Relaxed point defects in MgGeO3 (Cmcm)

Each is one defect in a periodic cell, named by the atoms that it adds and removes. Nearby atoms may have rearranged, and its site needn't be the most stable one. Unless it was free, the lattice is the bulk crystal's, which may come from another functional.

Mn in place of one Ge atom (Ge23Mg24MnO72, charge +1, atomic moments summing to 2 μB), relaxed in r2SCAN:
120
Lattice="8.4284 0 -6.9308 8.4284 0 6.9308 0 -9.3411 -6.9308" pbc="T T T"
O 7.016 -8.11 -10.838
O 9.84 -8.109 -10.836
Ge 8.428 -9.327 -10.391
O 8.428 -5.903 -9.968
O 5.618 -8.55 -8.665
O 8.426 -8.543 -8.668
O 11.237 -8.55 -8.664
Mg 4.209 -7.086 -8.655
Mg 12.645 -7.086 -8.66
Mg 7.021 -7.077 -8.637
Mg 9.833 -7.077 -8.636
Mg 8.427 -2.424 -8.633
O 5.621 -5.9 -7.347
O 8.428 -5.892 -7.341
O 11.235 -5.9 -7.347
Ge 4.214 -4.672 -6.931
Ge 7.024 -4.659 -6.927
Ge 9.833 -4.658 -6.927
Ge 12.641 -4.672 -6.931
O 1.383 -8.141 -6.487
O 4.208 -8.113 -6.503
O 7.023 -8.115 -6.507
O 9.832 -8.114 -6.506
O 12.647 -8.115 -6.503
O 15.473 -8.142 -6.486
O 5.62 -3.431 -6.513
O 8.428 -3.421 -6.504
O 11.236 -3.429 -6.513
Mg 2.822 -6.895 -5.159
Mg 5.623 -6.906 -5.211
Mg 8.429 -6.909 -5.206
Mg 11.234 -6.906 -5.214
Mg 14.034 -6.895 -5.158
O 1.404 -5.459 -5.2
O 15.453 -5.459 -5.2
O 4.221 -5.448 -5.198
O 7.026 -5.448 -5.197
O 9.831 -5.448 -5.197
O 12.636 -5.447 -5.198
O 5.632 -0.797 -5.209
O 8.428 -0.774 -5.204
O 11.222 -0.796 -5.211
Mg 7.028 -2.264 -5.141
Mg 9.826 -2.265 -5.133
O 4.218 -8.115 -3.884
O 7.028 -8.118 -3.88
O 9.825 -8.118 -3.878
O 12.637 -8.114 -3.886
O 2.809 -3.441 -3.885
O 5.62 -3.438 -3.882
O 8.428 -3.437 -3.88
O 11.236 -3.438 -3.882
O 14.047 -3.442 -3.886
Ge 1.398 -4.672 -3.466
Ge 4.214 -4.672 -3.466
Ge 7.022 -4.672 -3.465
Ge 9.835 -4.672 -3.465
Ge 12.642 -4.672 -3.465
Ge 15.458 -4.672 -3.466
Ge 5.617 0 -3.464
Ge 11.236 0.001 -3.464
O 8.428 -5.907 -3.051
O 7.029 -1.225 -3.055
O 9.826 -1.226 -3.055
O 2.809 -5.902 -3.046
O 5.62 -5.906 -3.049
O 11.236 -5.906 -3.049
O 14.047 -5.903 -3.046
O 4.218 -1.229 -3.048
O 12.636 -1.228 -3.049
Mg 7.028 -7.079 -1.786
Mg 9.826 -7.08 -1.797
Mg 2.822 -2.449 -1.778
Mg 14.034 -2.448 -1.772
O 8.426 -8.57 -1.73
O 5.632 -8.548 -1.723
O 11.222 -8.547 -1.724
O 1.403 -3.884 -1.731
O 4.22 -3.896 -1.733
O 7.025 -3.896 -1.735
O 9.831 -3.896 -1.735
O 12.636 -3.896 -1.734
O 15.452 -3.885 -1.731
Mg 5.622 -2.438 -1.719
Mg 8.428 -2.435 -1.725
Mg 11.234 -2.438 -1.719
O 5.621 -5.914 -0.418
O 8.428 -5.923 -0.427
O 11.236 -5.913 -0.418
O 1.381 -1.2 -0.449
O 4.207 -1.23 -0.432
O 7.023 -1.23 -0.427
O 9.832 -1.23 -0.428
O 12.646 -1.23 -0.43
O 15.472 -1.204 -0.446
Ge 7.025 -4.685 -0.004
Ge 9.832 -4.686 -0.005
Mn -0.001 -0.001 -0.001
Ge 2.814 0 -0.002
Ge 5.618 -0.001 -0.001
Ge 8.428 -0.002 -0.001
Ge 11.236 -0.002 -0.001
Ge 14.042 -0.003 -0.001
O 8.428 -3.451 0.41
O 5.62 -3.444 0.415
O 11.235 -3.444 0.415
Mg 8.429 -6.919 1.702
Mg 4.209 -2.258 1.724
Mg 7.021 -2.266 1.71
Mg 9.833 -2.268 1.705
Mg 12.645 -2.257 1.725
O 5.617 -0.794 1.73
O 8.428 -0.801 1.735
O 11.236 -0.794 1.731
O 8.428 -3.441 3.037
Ge 5.618 -0.003 3.461
Ge 8.425 -0.016 3.458
Ge 11.238 -0.002 3.46
O 7.015 -1.235 3.902
O 9.839 -1.233 3.904

Mn in place of one Ge atom (Ge23Mg24MnO72, charge -1, atomic moments summing to 3.9 μB), loosely relaxed in r2SCAN:
120
Lattice="8.4284 0 -6.9308 8.4284 0 6.9308 0 -9.3411 -6.9308" pbc="T T T"
O 7.026 -8.115 -10.815
O 9.828 -8.116 -10.814
O 8.428 -5.899 -9.963
O 5.626 -8.558 -8.672
O 8.427 -8.56 -8.665
O 11.228 -8.557 -8.672
Mg 4.221 -7.1 -8.664
Mg 7.026 -7.103 -8.689
Mg 9.828 -7.103 -8.688
Mg 12.634 -7.1 -8.668
O 7.028 -3.886 -8.661
O 9.827 -3.885 -8.661
Mg 8.427 -2.391 -8.547
O 5.619 -5.907 -7.359
O 8.428 -5.905 -7.351
O 11.237 -5.907 -7.358
Ge 4.213 -4.672 -6.932
Ge 7.02 -4.684 -6.935
Ge 9.835 -4.683 -6.935
O 4.249 -8.11 -6.517
O 7.03 -8.111 -6.511
O 9.826 -8.111 -6.51
O 12.608 -8.111 -6.517
O 1.528 -8.035 -6.496
O 15.331 -8.04 -6.498
O 5.609 -3.465 -6.496
O 11.247 -3.464 -6.497
O 8.427 -3.44 -6.514
Mg 7.015 -2.23 -5.263
Mg 9.839 -2.23 -5.258
Mg 2.803 -6.928 -5.225
Mg 5.615 -6.924 -5.196
Mg 8.428 -6.925 -5.179
Mg 11.242 -6.924 -5.199
Mg 14.054 -6.929 -5.223
O 1.399 -5.458 -5.202
O 4.207 -5.465 -5.2
O 7.023 -5.464 -5.2
O 9.834 -5.463 -5.2
O 12.649 -5.465 -5.2
O 5.603 -0.789 -5.19
O 8.427 -0.791 -5.197
O 11.252 -0.789 -5.19
O 4.212 -8.11 -3.892
O 7.024 -8.109 -3.889
O 9.831 -8.108 -3.888
O 12.643 -8.11 -3.892
O 2.803 -3.443 -3.888
O 5.613 -3.445 -3.885
O 8.428 -3.446 -3.892
O 11.243 -3.445 -3.885
O 14.052 -3.443 -3.889
Ge 8.428 -9.34 -3.459
Ge 1.396 -4.672 -3.466
Ge 4.208 -4.672 -3.466
Ge 7.023 -4.673 -3.466
Ge 9.833 -4.672 -3.466
Ge 12.647 -4.672 -3.466
Ge 15.459 -4.672 -3.466
Ge 5.619 -0.003 -3.469
Ge 8.427 -0.004 -3.473
Ge 11.237 -0.002 -3.47
O 2.803 -5.9 -3.043
O 5.612 -5.899 -3.047
O 8.428 -5.898 -3.04
O 11.243 -5.899 -3.047
O 14.052 -5.901 -3.044
O 4.212 -1.234 -3.041
O 7.023 -1.235 -3.045
O 9.831 -1.236 -3.045
O 12.643 -1.234 -3.041
Mg 8.428 -2.418 -1.753
O 5.603 -8.555 -1.743
O 8.427 -8.553 -1.736
O 11.252 -8.555 -1.743
Mg 7.015 -7.114 -1.664
Mg 9.84 -7.113 -1.673
O 4.207 -3.879 -1.733
O 7.022 -3.88 -1.732
O 9.833 -3.88 -1.732
O 12.649 -3.879 -1.733
Mg 2.801 -2.414 -1.709
Mg 5.614 -2.42 -1.735
Mg 11.242 -2.42 -1.735
Mg 14.054 -2.415 -1.709
O 5.609 -5.88 -0.435
O 8.428 -5.903 -0.417
O 11.247 -5.88 -0.436
O 1.523 -1.304 -0.435
O 15.327 -1.309 -0.436
O 4.247 -1.233 -0.415
O 7.029 -1.233 -0.422
O 9.825 -1.233 -0.423
O 12.606 -1.234 -0.415
Ge 4.214 -4.672 -0.001
Ge 7.02 -4.661 0.003
Ge 9.836 -4.661 0.002
Mn -0.001 -0.001 0
Ge 2.809 0 0
Ge 5.625 -0.001 -0.001
Ge 8.428 -0.002 -0.001
Ge 11.23 -0.002 -0.001
Ge 14.045 -0.003 -0.002
O 5.619 -3.437 0.426
O 8.428 -3.439 0.419
O 11.237 -3.437 0.427
Mg 8.429 -6.953 1.618
O 7.029 -5.458 1.729
Mg 4.221 -2.244 1.731
Mg 12.634 -2.244 1.733
O 5.626 -0.786 1.739
O 8.428 -0.784 1.732
O 11.229 -0.786 1.739
Mg 7.027 -2.241 1.758
Mg 9.828 -2.241 1.757
O 8.428 -3.445 3.03
Ge 5.618 0 3.468
Ge 11.236 0 3.467
O 7.027 -1.228 3.881
O 9.829 -1.228 3.882

Mn in place of one Ge atom (Ge23Mg24MnO72, charge -3, atomic moments summing to 4 μB), loosely relaxed in r2SCAN:
120
Lattice="8.4284 0 -6.9308 8.4284 0 6.9308 0 -9.3411 -6.9308" pbc="T T T"
O 7.031 -8.13 -10.799
O 9.825 -8.129 -10.8
O 8.427 -5.903 -9.955
O 5.621 -8.553 -8.668
O 8.428 -8.573 -8.665
O 11.234 -8.554 -8.669
Mg 4.221 -7.098 -8.661
Mg 7.03 -7.113 -8.701
Mg 9.827 -7.114 -8.701
Mg 12.634 -7.098 -8.664
Mg 8.43 -2.353 -8.526
O 5.617 -5.91 -7.367
O 8.427 -5.909 -7.358
O 11.238 -5.911 -7.367
Ge 4.214 -4.672 -6.932
Ge 7.019 -4.683 -6.943
Ge 9.837 -4.683 -6.943
O 4.258 -8.112 -6.515
O 7.034 -8.104 -6.533
O 9.821 -8.105 -6.532
O 12.596 -8.113 -6.514
O 1.584 -7.994 -6.488
O 15.269 -7.991 -6.484
O 5.602 -3.474 -6.485
O 11.256 -3.475 -6.484
O 8.429 -3.442 -6.514
Mg 7.016 -2.231 -5.279
Mg 9.839 -2.232 -5.283
Mg 2.806 -6.94 -5.214
Mg 5.616 -6.93 -5.201
Mg 8.427 -6.92 -5.19
Mg 11.239 -6.931 -5.204
Mg 14.05 -6.939 -5.205
O 1.396 -5.47 -5.197
O 4.206 -5.474 -5.199
O 7.021 -5.465 -5.206
O 9.835 -5.466 -5.206
O 12.65 -5.475 -5.199
O 15.46 -5.469 -5.197
O 5.599 -0.795 -5.179
O 11.256 -0.797 -5.181
O 8.428 -0.879 -5.071
O 6.985 -8.092 -3.957
O 9.87 -8.092 -3.956
O 4.199 -8.109 -3.894
O 12.657 -8.108 -3.894
O 8.428 -3.45 -3.885
O 2.802 -3.441 -3.894
O 5.61 -3.442 -3.89
O 11.246 -3.442 -3.89
O 14.054 -3.442 -3.895
Ge 5.621 -9.332 -3.47
Ge 8.426 -9.298 -3.472
Ge 11.235 -9.332 -3.472
Ge 1.393 -4.673 -3.466
Ge 4.211 -4.672 -3.466
Ge 7.021 -4.672 -3.466
Ge 9.834 -4.672 -3.466
Ge 12.645 -4.672 -3.466
Ge 15.463 -4.671 -3.466
Ge 5.62 -0.012 -3.461
Ge 8.429 -0.045 -3.46
Ge 11.234 -0.012 -3.462
O 2.802 -5.902 -3.038
O 5.609 -5.901 -3.043
O 8.428 -5.893 -3.048
O 11.245 -5.902 -3.043
O 14.053 -5.902 -3.038
O 6.985 -1.251 -2.976
O 9.87 -1.252 -2.976
O 4.198 -1.235 -3.038
O 12.656 -1.234 -3.038
O 8.427 -8.464 -1.861
O 5.599 -8.547 -1.751
O 11.256 -8.548 -1.753
Mg 9.839 -7.112 -1.656
O 1.396 -3.874 -1.735
O 4.205 -3.869 -1.733
O 7.021 -3.878 -1.726
O 9.834 -3.878 -1.726
O 12.65 -3.869 -1.734
O 15.46 -3.873 -1.735
Mg 2.806 -2.405 -1.726
Mg 5.616 -2.413 -1.728
Mg 8.428 -2.424 -1.742
Mg 11.239 -2.414 -1.73
Mg 14.05 -2.403 -1.719
Mg 7.016 -7.112 -1.645
O 5.6 -5.868 -0.448
O 8.426 -5.902 -0.419
O 11.254 -5.87 -0.447
O 1.586 -1.352 -0.448
O 15.271 -1.349 -0.444
O 4.259 -1.231 -0.417
O 7.034 -1.24 -0.4
O 9.821 -1.24 -0.4
O 12.597 -1.232 -0.417
Ge 4.213 -4.673 -0.001
Ge 7.019 -4.66 0.011
Ge 9.835 -4.662 0.01
Mn 0 -0.001 -0.001
Ge 2.793 -0.003 -0.002
Ge 5.625 -0.001 0
Ge 8.427 -0.002 -0.001
Ge 11.23 -0.002 -0.001
Ge 14.062 0 0.001
O 5.617 -3.433 0.434
O 8.428 -3.434 0.426
O 11.238 -3.434 0.434
Mg 8.426 -6.991 1.595
Mg 4.221 -2.246 1.729
Mg 12.634 -2.245 1.728
O 5.621 -0.79 1.736
O 8.427 -0.771 1.733
O 11.234 -0.79 1.736
Mg 7.029 -2.23 1.77
Mg 9.825 -2.23 1.769
O 8.429 -3.44 3.022
O 7.03 -1.214 3.868
O 9.824 -1.213 3.867

Mn in place of one Ge atom (Ge23Mg24MnO72, charge -2, atomic moments summing to 4.8 μB), loosely relaxed in r2SCAN:
120
Lattice="8.4284 0 -6.9308 8.4284 0 6.9308 0 -9.3411 -6.9308" pbc="T T T"
O 7.031 -8.13 -10.795
O 9.825 -8.13 -10.796
O 8.427 -5.899 -9.958
O 5.622 -8.557 -8.668
O 8.428 -8.577 -8.665
O 11.233 -8.557 -8.669
Mg 4.22 -7.104 -8.657
Mg 7.03 -7.119 -8.703
Mg 9.826 -7.118 -8.702
Mg 12.634 -7.103 -8.659
Mg 8.429 -2.35 -8.53
O 5.619 -5.906 -7.364
O 8.427 -5.905 -7.355
O 11.235 -5.907 -7.364
Ge 4.213 -4.672 -6.932
Ge 7.02 -4.681 -6.942
Ge 9.836 -4.681 -6.942
O 4.26 -8.112 -6.518
O 7.035 -8.105 -6.535
O 9.82 -8.106 -6.535
O 12.593 -8.112 -6.518
O 1.59 -7.993 -6.489
O 15.264 -7.99 -6.486
O 5.601 -3.478 -6.489
O 11.255 -3.479 -6.488
O 8.428 -3.447 -6.516
Mg 7.016 -2.225 -5.277
Mg 9.84 -2.226 -5.278
Mg 2.807 -6.94 -5.213
Mg 5.616 -6.93 -5.202
Mg 8.428 -6.919 -5.193
Mg 11.239 -6.931 -5.206
Mg 14.05 -6.939 -5.206
O 1.396 -5.465 -5.198
O 4.207 -5.469 -5.198
O 7.021 -5.461 -5.206
O 9.835 -5.461 -5.206
O 12.65 -5.47 -5.198
O 15.46 -5.464 -5.197
O 5.598 -0.792 -5.18
O 11.258 -0.793 -5.181
O 8.428 -0.877 -5.069
O 6.983 -8.092 -3.956
O 9.872 -8.092 -3.955
O 4.199 -8.11 -3.891
O 12.657 -8.11 -3.891
O 8.428 -3.452 -3.881
O 2.802 -3.446 -3.893
O 5.612 -3.448 -3.887
O 11.244 -3.448 -3.887
O 14.053 -3.446 -3.894
Ge 5.62 -9.332 -3.47
Ge 8.427 -9.297 -3.472
Ge 11.234 -9.332 -3.471
Ge 1.395 -4.673 -3.466
Ge 4.21 -4.672 -3.466
Ge 7.024 -4.672 -3.466
Ge 9.832 -4.672 -3.466
Ge 12.645 -4.672 -3.466
Ge 15.461 -4.671 -3.466
Ge 5.621 -0.012 -3.462
Ge 8.428 -0.046 -3.461
Ge 11.235 -0.012 -3.463
O 8.428 -5.892 -3.051
O 2.802 -5.898 -3.038
O 5.611 -5.896 -3.045
O 11.244 -5.896 -3.045
O 14.054 -5.898 -3.039
O 6.984 -1.252 -2.977
O 9.872 -1.252 -2.977
O 4.198 -1.233 -3.041
O 12.656 -1.234 -3.041
O 8.427 -8.466 -1.864
O 5.598 -8.551 -1.752
O 11.257 -8.552 -1.753
Mg 9.839 -7.119 -1.657
O 1.395 -3.88 -1.734
O 4.206 -3.873 -1.734
O 7.021 -3.882 -1.726
O 9.834 -3.883 -1.726
O 12.649 -3.875 -1.734
O 15.46 -3.879 -1.734
Mg 2.806 -2.405 -1.726
Mg 5.616 -2.413 -1.727
Mg 8.428 -2.424 -1.739
Mg 11.239 -2.413 -1.73
Mg 14.048 -2.404 -1.72
Mg 7.015 -7.118 -1.65
O 5.601 -5.865 -0.445
O 8.427 -5.897 -0.416
O 11.254 -5.866 -0.444
O 1.591 -1.354 -0.447
O 15.266 -1.351 -0.444
O 4.262 -1.232 -0.415
O 7.035 -1.238 -0.398
O 9.82 -1.239 -0.398
O 12.595 -1.232 -0.414
Ge 4.214 -4.673 -0.001
Ge 7.019 -4.662 0.011
Ge 9.836 -4.664 0.01
Mn 0 -0.001 -0.001
Ge 2.794 -0.003 -0.002
Ge 5.626 -0.001 0
Ge 8.427 -0.002 -0.001
Ge 11.23 -0.002 -0.001
Ge 14.061 0 0
O 5.62 -3.437 0.431
O 8.428 -3.439 0.423
O 11.236 -3.438 0.431
Mg 8.427 -6.994 1.598
Mg 4.221 -2.24 1.724
Mg 12.635 -2.24 1.726
O 5.622 -0.786 1.736
O 8.427 -0.767 1.733
O 11.233 -0.787 1.736
Mg 7.029 -2.225 1.771
Mg 9.826 -2.225 1.77
O 8.428 -3.445 3.026
O 7.03 -1.214 3.863
O 9.824 -1.213 3.862

Mn in place of one Ge atom (Ge23Mg24MnO72, atomic moments summing to 2.9 μB), loosely relaxed in r2SCAN:
120
Lattice="8.4284 0 -6.9308 8.4284 0 6.9308 0 -9.3411 -6.9308" pbc="T T T"
O 7.017 -8.107 -10.821
O 9.838 -8.108 -10.821
Ge 8.427 -9.331 -10.399
O 8.428 -5.9 -9.964
O 5.617 -8.555 -8.664
O 8.427 -8.553 -8.665
O 11.237 -8.555 -8.664
Mg 4.21 -7.096 -8.657
Mg 7.022 -7.093 -8.663
Mg 9.832 -7.093 -8.663
Mg 12.645 -7.096 -8.659
Mg 8.427 -2.408 -8.6
O 5.619 -5.902 -7.352
O 11.237 -5.902 -7.351
O 8.428 -5.899 -7.347
Ge 4.213 -4.672 -6.931
Ge 7.023 -4.669 -6.931
Ge 9.833 -4.669 -6.931
O 1.401 -8.112 -6.511
O 4.211 -8.112 -6.51
O 7.023 -8.112 -6.509
O 9.832 -8.112 -6.509
O 12.644 -8.112 -6.51
O 15.455 -8.112 -6.511
O 5.618 -3.44 -6.51
O 8.428 -3.435 -6.507
O 11.238 -3.44 -6.51
Mg 2.812 -6.913 -5.177
Mg 5.619 -6.915 -5.206
Mg 8.428 -6.917 -5.196
Mg 11.237 -6.915 -5.207
Mg 14.044 -6.914 -5.175
O 1.402 -5.462 -5.201
O 4.215 -5.456 -5.199
O 7.023 -5.455 -5.198
O 9.833 -5.455 -5.198
O 12.641 -5.456 -5.199
O 15.454 -5.462 -5.201
Mg 7.026 -2.239 -5.188
Mg 9.829 -2.238 -5.185
O 5.618 -0.787 -5.2
O 8.428 -0.779 -5.191
O 11.238 -0.787 -5.2
O 4.216 -8.112 -3.887
O 7.025 -8.114 -3.885
O 9.83 -8.113 -3.885
O 12.639 -8.113 -3.887
O 2.808 -3.443 -3.888
O 5.618 -3.441 -3.886
O 8.428 -3.44 -3.886
O 11.238 -3.441 -3.886
O 14.048 -3.443 -3.888
Ge 1.397 -4.672 -3.466
Ge 4.213 -4.672 -3.466
Ge 7.022 -4.672 -3.466
Ge 9.833 -4.672 -3.466
Ge 12.643 -4.672 -3.466
Ge 15.459 -4.672 -3.466
Ge 5.619 -0.001 -3.466
Ge 11.237 0 -3.466
O 2.807 -5.9 -3.044
O 5.617 -5.903 -3.046
O 8.428 -5.904 -3.045
O 11.238 -5.902 -3.046
O 14.048 -5.9 -3.044
O 4.216 -1.231 -3.046
O 7.025 -1.23 -3.047
O 9.83 -1.23 -3.048
O 12.639 -1.231 -3.046
Mg 2.812 -2.43 -1.758
Mg 14.043 -2.43 -1.756
O 5.618 -8.557 -1.732
O 8.427 -8.564 -1.742
O 11.237 -8.557 -1.732
Mg 7.026 -7.105 -1.741
Mg 9.829 -7.105 -1.746
O 1.402 -3.881 -1.731
O 4.214 -3.888 -1.733
O 7.023 -3.888 -1.734
O 9.832 -3.888 -1.734
O 12.641 -3.888 -1.733
O 15.453 -3.882 -1.731
Mg 5.619 -2.429 -1.726
Mg 8.428 -2.427 -1.736
Mg 11.237 -2.428 -1.726
O 5.618 -5.904 -0.422
O 8.428 -5.909 -0.424
O 11.237 -5.904 -0.422
O 1.4 -1.232 -0.422
O 4.211 -1.232 -0.423
O 7.023 -1.232 -0.424
O 9.832 -1.232 -0.424
O 12.644 -1.232 -0.422
O 15.454 -1.232 -0.421
Ge 4.214 -4.672 -0.001
Ge 7.023 -4.675 -0.001
Ge 9.833 -4.675 -0.001
Mn -0.001 -0.001 -0.001
Ge 2.799 -0.002 -0.001
Ge 5.616 -0.001 -0.001
Ge 8.427 -0.002 -0.001
Ge 11.239 -0.001 -0.001
Ge 14.055 -0.001 -0.001
O 5.618 -3.442 0.42
O 8.428 -3.444 0.415
O 11.237 -3.441 0.42
Mg 8.428 -6.936 1.669
Mg 7.023 -2.25 1.734
Mg 9.833 -2.251 1.731
Mg 4.21 -2.248 1.725
Mg 12.645 -2.248 1.727
O 5.618 -0.788 1.731
O 8.428 -0.791 1.732
O 11.238 -0.788 1.731
O 8.428 -3.444 3.032
Ge 5.618 -0.002 3.464
Ge 8.428 -0.012 3.466
Ge 11.236 -0.002 3.464
O 7.017 -1.236 3.888
O 9.838 -1.236 3.889

Mn in place of one Ge atom (Ge23Mg24MnO72, charge +2, atomic moments summing to 1.1 μB), loosely relaxed in r2SCAN:
120
Lattice="8.4284 0 -6.9308 8.4284 0 6.9308 0 -9.3411 -6.9308" pbc="T T T"
O 7.017 -8.121 -10.869
O 9.84 -8.121 -10.87
O 8.428 -5.909 -9.975
O 5.626 -8.547 -8.669
O 8.427 -8.537 -8.682
O 11.228 -8.547 -8.668
Mg 8.427 -2.44 -8.688
Mg 4.212 -7.08 -8.647
Mg 7.022 -7.063 -8.597
Mg 9.833 -7.063 -8.598
Mg 12.643 -7.081 -8.648
O 5.623 -5.897 -7.343
O 8.428 -5.884 -7.337
O 11.233 -5.897 -7.343
Ge 4.214 -4.672 -6.931
Ge 7.022 -4.645 -6.924
Ge 9.833 -4.644 -6.925
O 1.363 -8.168 -6.453
O 15.493 -8.169 -6.453
O 4.216 -8.113 -6.5
O 7.029 -8.113 -6.508
O 9.826 -8.113 -6.508
O 12.64 -8.114 -6.499
O 5.619 -3.421 -6.515
O 8.428 -3.409 -6.498
O 11.236 -3.42 -6.517
Mg 5.626 -6.897 -5.219
Mg 8.428 -6.893 -5.228
Mg 11.23 -6.896 -5.22
O 1.406 -5.459 -5.199
O 15.452 -5.459 -5.199
O 4.225 -5.439 -5.197
O 7.025 -5.438 -5.197
O 9.831 -5.437 -5.198
O 12.63 -5.438 -5.198
O 5.634 -0.805 -5.22
O 8.428 -0.793 -5.212
O 11.22 -0.804 -5.222
Mg 2.837 -6.879 -5.131
Mg 14.02 -6.878 -5.128
Mg 7.026 -2.278 -5.089
Mg 9.829 -2.278 -5.084
O 4.214 -8.117 -3.885
O 7.025 -8.118 -3.877
O 9.829 -8.117 -3.876
O 12.641 -8.118 -3.887
O 2.809 -3.437 -3.881
O 5.621 -3.436 -3.879
O 8.428 -3.434 -3.874
O 11.234 -3.436 -3.879
O 14.047 -3.438 -3.883
Ge 5.613 -9.337 -3.47
Ge 11.241 -9.337 -3.47
Ge 1.401 -4.672 -3.466
Ge 4.216 -4.673 -3.466
Ge 7.022 -4.672 -3.466
Ge 9.833 -4.672 -3.466
Ge 12.64 -4.672 -3.465
Ge 15.454 -4.673 -3.465
Ge 5.614 -0.006 -3.463
Ge 8.428 0 -3.463
Ge 11.242 -0.006 -3.463
O 5.621 -5.908 -3.053
O 8.428 -5.909 -3.058
O 11.234 -5.908 -3.053
O 14.046 -5.907 -3.05
O 7.026 -1.226 -3.057
O 9.829 -1.226 -3.057
O 2.809 -5.906 -3.048
O 4.214 -1.226 -3.046
O 12.64 -1.226 -3.048
Mg 7.025 -7.065 -1.844
Mg 9.828 -7.066 -1.845
Mg 2.836 -2.466 -1.808
Mg 14.02 -2.464 -1.801
O 8.427 -8.551 -1.721
O 5.634 -8.539 -1.711
O 11.22 -8.539 -1.713
O 1.404 -3.884 -1.732
O 4.225 -3.905 -1.734
O 7.024 -3.906 -1.734
O 9.83 -3.906 -1.734
O 12.631 -3.904 -1.734
O 15.45 -3.885 -1.732
Mg 8.428 -2.451 -1.704
Mg 5.626 -2.447 -1.712
Mg 11.23 -2.448 -1.712
O 1.362 -1.174 -0.481
O 15.492 -1.176 -0.479
O 5.62 -5.924 -0.415
O 8.428 -5.934 -0.434
O 11.237 -5.923 -0.416
O 4.215 -1.23 -0.434
O 7.029 -1.231 -0.425
O 9.826 -1.232 -0.425
O 12.638 -1.231 -0.433
Ge 4.214 -4.672 -0.001
Ge 7.022 -4.7 -0.007
Ge 9.834 -4.7 -0.008
Mn -0.001 -0.002 -0.001
Ge 2.837 0 -0.001
Ge 5.625 -0.001 -0.001
Ge 8.427 -0.002 -0.001
Ge 11.23 -0.002 -0.001
Ge 14.019 -0.003 -0.001
O 8.428 -3.46 0.406
O 5.622 -3.447 0.412
O 11.233 -3.447 0.412
Mg 4.212 -2.263 1.713
Mg 7.021 -2.281 1.671
Mg 9.833 -2.281 1.664
Mg 12.643 -2.264 1.717
O 5.627 -0.797 1.735
O 8.428 -0.806 1.749
O 11.228 -0.797 1.737
Mg 8.429 -6.903 1.755
O 8.428 -3.435 3.043
Ge 8.426 -0.002 3.461
O 7.015 -1.223 3.935
O 9.838 -1.222 3.936

Fe in place of one Ge atom (FeGe23Mg24O72, charge -2), loosely relaxed in r2SCAN:
120
Lattice="8.4284 0 -6.9308 8.4284 0 6.9308 0 -9.3411 -6.9308" pbc="T T T"
O 7.018 -8.115 -10.812
O 9.837 -8.115 -10.812
O 8.428 -5.891 -9.941
O 5.62 -8.556 -8.668
O 8.427 -8.57 -8.674
O 11.234 -8.555 -8.668
Mg 4.214 -7.103 -8.666
Mg 7.029 -7.113 -8.701
Mg 9.826 -7.112 -8.699
Mg 12.641 -7.102 -8.673
Mg 8.428 -2.304 -8.465
O 5.619 -5.903 -7.361
O 11.237 -5.903 -7.361
O 8.428 -5.906 -7.347
Ge 4.214 -4.672 -6.932
Ge 7.022 -4.679 -6.941
Ge 9.833 -4.678 -6.941
O 4.238 -8.11 -6.518
O 7.028 -8.11 -6.527
O 9.827 -8.11 -6.526
O 12.617 -8.11 -6.516
O 1.503 -8.045 -6.529
O 15.352 -8.046 -6.528
O 5.608 -3.462 -6.499
O 11.249 -3.462 -6.498
O 8.428 -3.448 -6.505
Mg 7.031 -2.192 -5.3
Mg 9.824 -2.192 -5.299
Mg 2.794 -6.942 -5.233
Mg 5.612 -6.929 -5.19
Mg 8.428 -6.925 -5.172
Mg 11.244 -6.93 -5.193
Mg 14.063 -6.942 -5.228
O 1.389 -5.474 -5.202
O 4.204 -5.468 -5.201
O 7.018 -5.463 -5.205
O 9.839 -5.462 -5.205
O 12.653 -5.469 -5.2
O 15.467 -5.475 -5.202
O 5.595 -0.786 -5.178
O 11.261 -0.786 -5.178
O 8.427 -0.818 -5.133
O 4.205 -8.107 -3.893
O 6.999 -8.103 -3.931
O 9.855 -8.102 -3.929
O 12.65 -8.108 -3.893
O 2.8 -3.449 -3.897
O 5.607 -3.448 -3.887
O 8.428 -3.449 -3.88
O 11.249 -3.448 -3.888
O 14.056 -3.449 -3.897
Ge 5.619 -9.336 -3.466
Ge 11.235 -9.337 -3.467
Ge 1.39 -4.672 -3.466
Ge 4.206 -4.672 -3.467
Ge 7.023 -4.673 -3.466
Ge 9.833 -4.672 -3.466
Ge 12.65 -4.672 -3.466
Ge 15.466 -4.672 -3.466
Ge 5.619 -0.007 -3.465
Ge 8.427 -0.027 -3.49
Ge 11.236 -0.007 -3.466
Ge 8.427 -9.317 -3.441
O 8.429 -5.894 -3.052
O 2.8 -5.894 -3.035
O 5.606 -5.895 -3.046
O 11.249 -5.896 -3.045
O 14.055 -5.894 -3.035
O 4.205 -1.236 -3.039
O 6.999 -1.242 -3.003
O 9.856 -1.242 -3.004
O 12.65 -1.236 -3.04
O 5.594 -8.557 -1.754
O 11.26 -8.557 -1.754
O 8.427 -8.524 -1.798
Mg 8.428 -2.418 -1.76
O 1.389 -3.869 -1.731
O 4.203 -3.875 -1.732
O 7.018 -3.881 -1.728
O 9.838 -3.881 -1.727
O 12.652 -3.875 -1.732
O 15.467 -3.869 -1.73
Mg 2.793 -2.401 -1.704
Mg 5.612 -2.414 -1.74
Mg 11.244 -2.414 -1.741
Mg 14.062 -2.402 -1.703
Mg 7.03 -7.152 -1.62
Mg 9.825 -7.151 -1.635
O 5.608 -5.882 -0.434
O 8.427 -5.895 -0.427
O 11.248 -5.883 -0.434
O 1.503 -1.299 -0.404
O 15.352 -1.298 -0.403
O 4.238 -1.234 -0.415
O 7.027 -1.235 -0.406
O 9.827 -1.234 -0.406
O 12.616 -1.234 -0.415
Ge 4.214 -4.673 -0.001
Ge 7.021 -4.665 0.009
Ge 9.835 -4.666 0.008
Fe 0 -0.002 -0.001
Ge 2.767 -0.002 -0.001
Ge 5.614 -0.001 -0.001
Ge 8.427 -0.002 -0.001
Ge 11.241 -0.001 -0.001
Ge 14.085 -0.002 -0.001
O 5.618 -3.441 0.428
O 8.428 -3.439 0.414
O 11.238 -3.441 0.428
Mg 8.429 -7.039 1.536
Mg 4.214 -2.241 1.734
Mg 12.641 -2.241 1.736
O 5.621 -0.789 1.736
O 8.428 -0.774 1.741
O 11.234 -0.788 1.736
Mg 7.029 -2.231 1.769
Mg 9.826 -2.231 1.768
O 8.428 -3.453 3.008
O 7.017 -1.229 3.879
O 9.837 -1.229 3.879
